Relaxed point defects in Sc3GaO6 (R-3)

Each is one defect in a periodic cell, named by the atoms that it adds and removes. Nearby atoms may have rearranged, and its site needn't be the most stable one. Unless it was free, the lattice is the bulk crystal's, which may come from another functional.

One O vacancy (Ga8O47Sc24, charge -2), loosely relaxed in r2SCAN:
79
Lattice="0 0 -10.2279 -8.7728 5.065 -3.4093 8.7728 5.065 -3.4093" pbc="T T T"
O 0.595 8.672 -15.986
Ga -4.334 7.611 -15.317
Sc -1.282 8.511 -14.94
O -3.673 6.033 -14.277
O 2.611 7.816 -14.328
Ga -0.009 5.073 -13.611
O -5.101 4.132 -12.931
O 3.704 4.115 -12.94
O -1.037 8.684 -12.878
O 7.203 5.265 -12.615
O -1.53 5.275 -12.384
O 0.951 6.262 -12.424
O 0.58 3.678 -12.34
Sc -3.6 5.565 -12.285
Sc 5.19 5.571 -12.332
Sc 2.219 7.938 -12.266
Ga -4.433 2.575 -11.901
Sc -1.363 3.358 -11.526
Sc -6.746 4.787 -11.511
Sc 2.17 4.761 -11.52
Sc -0.753 7.113 -11.481
O -5.364 6.387 -11.439
O 3.454 6.392 -11.441
O -2.874 7.37 -11.405
O 2.747 2.771 -10.91
O -3.393 3.936 -10.866
O 5.461 3.956 -10.919
O 0.813 8.316 -10.839
Ga -4.389 7.584 -10.197
O -1.026 3.667 -9.541
O 1.704 4.856 -9.521
O -0.726 6.577 -9.491
O -6.968 4.877 -9.444
O 0.979 1.258 -9.245
O -3.804 6.165 -8.959
O 4.964 6.171 -9.015
Sc 2.24 2.841 -8.936
Sc -3.022 4.235 -8.875
Sc 5.761 4.234 -8.861
O 2.906 7.78 -8.912
Sc 0.826 8.045 -8.913
Ga -0.015 5.012 -8.495
Sc -0.761 1.931 -8.188
Sc -5.762 5.912 -8.066
Sc 3.04 5.867 -8.109
Sc -2.221 7.27 -8.106
O -0.939 8.901 -8.137
O -2.829 2.29 -8.019
O -4.934 3.947 -7.989
O 3.813 3.944 -8.033
O 0.669 3.381 -7.499
O -1.711 5.223 -7.458
O 1.025 6.357 -7.486
O 6.81 5.272 -7.435
Ga 0.006 10.118 -6.938
Ga -4.367 2.529 -6.785
Ga -0.106 0.286 -6.223
O -5.341 6.215 -6.082
O 3.363 6.215 -6.122
O -2.65 7.408 -6.116
O 2.886 2.756 -5.594
O -3.439 3.744 -5.541
O 5.301 3.725 -5.508
Sc -2.157 5.389 -5.468
Sc 6.569 5.39 -5.494
Sc 1.353 6.776 -5.509
Sc 0.819 3.033 -5.445
Sc -5.188 4.566 -4.694
Sc 3.576 4.57 -4.7
O -7.244 4.849 -4.74
Sc -2.25 2.168 -4.642
O -0.942 3.836 -4.615
O 1.512 4.856 -4.627
O -0.568 6.504 -4.626
O 5.007 6.062 -4.084
O 1.144 1.59 -4.045
O -2.716 2.408 -2.669
Sc 1.382 1.742 -2.099
O -0.588 1.428 -1.321

One O vacancy (Ga8O47Sc24, charge -4), loosely relaxed in r2SCAN:
79
Lattice="0 0 -10.2279 -8.7728 5.065 -3.4093 8.7728 5.065 -3.4093" pbc="T T T"
O 0.585 8.699 -15.957
Ga -4.333 7.603 -15.321
Sc -1.282 8.614 -14.892
O -3.669 6.026 -14.268
O 4.969 6.078 -14.301
O 2.592 7.791 -14.34
O 3.695 4.112 -12.95
O -5.107 4.138 -12.928
O -0.968 8.542 -12.837
O 7.168 5.265 -12.743
O -1.531 5.25 -12.406
O 0.967 6.231 -12.437
O 0.581 3.672 -12.341
Sc -3.611 5.567 -12.279
Sc 5.208 5.575 -12.314
Sc 2.237 7.951 -12.266
Ga -4.457 2.582 -11.907
Sc -1.368 3.35 -11.534
Sc 2.18 4.763 -11.532
O -5.372 6.404 -11.456
Sc -0.739 7.069 -11.489
Sc -6.812 4.837 -11.425
O 3.461 6.384 -11.425
O -2.87 7.356 -11.407
O 2.739 2.769 -10.91
O -3.403 3.936 -10.871
O 5.425 3.923 -10.94
O 0.847 8.267 -10.822
O -1.039 3.688 -9.562
O 1.705 4.877 -9.542
O -0.734 6.573 -9.471
O -6.78 4.823 -9.432
O 0.966 1.273 -9.252
O -3.799 6.176 -8.966
O 4.91 6.184 -8.967
Sc 2.221 2.855 -8.935
Sc -3.02 4.235 -8.879
Sc 5.844 4.277 -8.911
O 2.905 7.785 -8.89
Sc 0.828 8.036 -8.908
Ga -0.024 5.016 -8.497
O -0.927 8.896 -8.155
Sc -0.773 1.894 -8.135
Sc -5.752 5.902 -8.077
Sc 3.036 5.853 -8.105
Sc -2.223 7.274 -8.102
O -2.867 2.329 -8.049
O 3.817 3.944 -8.049
O -4.91 3.949 -7.93
O 0.671 3.454 -7.526
O -1.725 5.222 -7.451
O 1.015 6.378 -7.483
O 6.835 5.25 -7.387
Ga -4.361 2.527 -6.767
Ga 4.396 2.538 -6.809
Ga -0.428 0.405 -6.27
O -5.328 6.204 -6.063
O 3.354 6.212 -6.126
O -2.655 7.401 -6.124
O 2.898 2.758 -5.611
Sc 0.818 2.96 -5.497
O -3.427 3.742 -5.519
O 5.299 3.734 -5.496
Sc -2.149 5.397 -5.457
Sc 6.56 5.401 -5.462
Sc 1.335 6.787 -5.5
Sc -2.234 2.123 -4.676
Sc -5.18 4.556 -4.685
Sc 3.558 4.576 -4.704
O -7.239 4.846 -4.735
O -0.925 3.811 -4.637
O 1.513 4.853 -4.65
O -0.57 6.498 -4.629
O 1.178 1.589 -4.025
Ga -8.759 5.058 -3.537
Ga 0.004 5.052 -3.411
O -2.724 2.392 -2.666
Sc 1.396 1.742 -2.096
O -0.572 1.429 -1.351

One O vacancy (Ga8O47Sc24, charge -3, atomic moments summing to 0.7 μB), loosely relaxed in r2SCAN:
79
Lattice="0 0 -10.2279 -8.7728 5.065 -3.4093 8.7728 5.065 -3.4093" pbc="T T T"
O 0.599 8.68 -15.985
Ga -4.326 7.609 -15.32
Sc -1.268 8.561 -14.916
O -3.671 6.03 -14.275
O 4.989 6.073 -14.309
O 2.607 7.817 -14.333
Ga -0.002 5.058 -13.627
O -5.105 4.137 -12.933
O 3.707 4.112 -12.945
O -0.988 8.597 -12.853
O 7.186 5.262 -12.687
O -1.53 5.258 -12.398
O 0.96 6.24 -12.432
O 0.583 3.673 -12.339
Sc -3.602 5.565 -12.283
Sc 5.203 5.576 -12.327
Sc 2.216 7.933 -12.267
Ga -4.441 2.581 -11.909
Sc -1.363 3.353 -11.524
Sc -6.775 4.806 -11.483
Sc 2.179 4.758 -11.527
Sc -0.745 7.082 -11.483
O -5.368 6.388 -11.437
O 3.457 6.387 -11.435
O -2.87 7.363 -11.409
O 2.75 2.766 -10.911
O -3.397 3.936 -10.871
O 5.459 3.946 -10.93
O 0.83 8.276 -10.823
Ga -4.378 7.593 -10.208
O -1.033 3.666 -9.546
O 1.712 4.867 -9.536
O -0.733 6.569 -9.478
O -6.966 4.844 -9.42
O 0.976 1.263 -9.25
O -3.804 6.167 -8.963
O 4.943 6.179 -8.994
Sc 2.231 2.847 -8.933
Sc -3.016 4.229 -8.878
Sc 5.819 4.259 -8.885
O 2.909 7.782 -8.904
Sc 0.826 8.035 -8.904
Ga -0.02 5.009 -8.5
Sc -0.753 1.884 -8.115
Sc -5.765 5.904 -8.076
Sc 3.044 5.857 -8.112
Sc -2.223 7.268 -8.104
O -0.932 8.897 -8.147
O -2.848 2.309 -8.027
O -4.936 3.948 -7.982
O 3.826 3.941 -8.046
O 0.676 3.436 -7.518
O -1.72 5.221 -7.454
O 1.024 6.365 -7.488
O 6.82 5.264 -7.407
Ga 0.01 10.122 -6.945
Ga -4.366 2.531 -6.782
Ga -0.164 0.314 -6.238
O -5.332 6.21 -6.083
O 3.362 6.214 -6.125
O -2.648 7.405 -6.119
O 2.894 2.754 -5.604
Sc 0.822 3.001 -5.482
O -3.434 3.746 -5.537
O 5.301 3.727 -5.501
Sc -2.151 5.394 -5.466
Sc 6.564 5.394 -5.476
Sc 1.349 6.779 -5.51
Sc -2.239 2.145 -4.66
Sc -5.183 4.562 -4.693
Sc 3.569 4.571 -4.702
O -7.24 4.848 -4.742
O -0.931 3.822 -4.633
O 1.517 4.855 -4.637
O -0.564 6.5 -4.631
O 1.161 1.594 -4.035
O -2.717 2.402 -2.671
Sc 1.391 1.742 -2.099
O -0.579 1.428 -1.34

One O vacancy (Ga8O47Sc24, charge -1, atomic moments summing to 0.7 μB), loosely relaxed in r2SCAN:
79
Lattice="0 0 -10.2279 -8.7728 5.065 -3.4093 8.7728 5.065 -3.4093" pbc="T T T"
O 0.579 8.703 -15.827
Ga 4.38 7.598 -15.314
Sc -1.357 8.421 -14.952
O 2.671 7.768 -14.331
Ga -0.013 5.069 -13.618
O 3.697 4.107 -12.951
O -1.022 8.701 -12.954
O -5.073 4.112 -12.937
O 0.576 3.641 -12.392
O -1.517 5.27 -12.376
O 7.25 5.262 -12.415
O 0.946 6.257 -12.419
Sc -3.57 5.568 -12.31
Sc 5.195 5.563 -12.326
Sc 2.22 7.923 -12.292
Ga 4.382 2.533 -11.927
Sc -1.353 3.352 -11.503
Sc -6.618 4.746 -11.537
Sc 2.161 4.74 -11.535
O -5.321 6.386 -11.463
Sc -0.754 7.132 -11.512
O 3.451 6.373 -11.445
O -2.857 7.391 -11.443
O 2.677 2.722 -10.924
O -3.374 3.918 -10.885
O 5.405 3.921 -10.911
O 0.775 8.409 -10.878
Ga -4.381 7.59 -10.224
Ga 4.382 7.587 -10.207
O -1.017 3.649 -9.514
O -6.951 4.831 -9.529
O 1.698 4.859 -9.535
O -0.713 6.614 -9.51
O 0.96 1.208 -9.049
O -3.803 6.168 -8.983
O 4.959 6.173 -8.99
Sc 2.222 2.834 -8.928
Sc -3.025 4.229 -8.888
Sc 5.756 4.239 -8.904
O 2.883 7.793 -8.941
Sc 0.811 8.08 -8.93
Ga -0.009 5.039 -8.508
O 3.808 3.943 -8.055
Sc -5.761 5.879 -8.128
Sc 3.025 5.869 -8.118
Sc -2.222 7.273 -8.127
O -0.942 8.918 -8.064
Sc -0.787 1.989 -8.031
O -2.861 2.298 -8.016
O -4.944 3.941 -8.012
O 7.044 5.309 -7.56
O 0.691 3.45 -7.487
O -1.714 5.244 -7.485
O 1.02 6.409 -7.49
O -5.408 6.209 -6.125
O 3.379 6.203 -6.131
O -2.683 7.406 -6.128
Ga -0.113 0.353 -5.655
O 2.892 2.748 -5.581
O 5.339 3.747 -5.592
O -3.465 3.761 -5.564
Sc 6.632 5.383 -5.557
Sc 0.809 3.068 -5.479
Sc -2.166 5.385 -5.502
Sc 1.362 6.775 -5.501
Sc -2.279 2.248 -4.68
Sc -5.204 4.572 -4.704
Sc 3.596 4.564 -4.717
O -7.259 4.856 -4.663
O -0.952 3.858 -4.618
O 1.524 4.864 -4.628
O -0.581 6.479 -4.648
O 1.023 1.436 -4.141
O -3.695 6.03 -4.079
O 5.086 6.014 -4.096
O -2.684 2.364 -2.687
Sc 1.344 1.703 -2.142
O -0.583 1.416 -1.257
Ga -0.003 0.003 -0.017
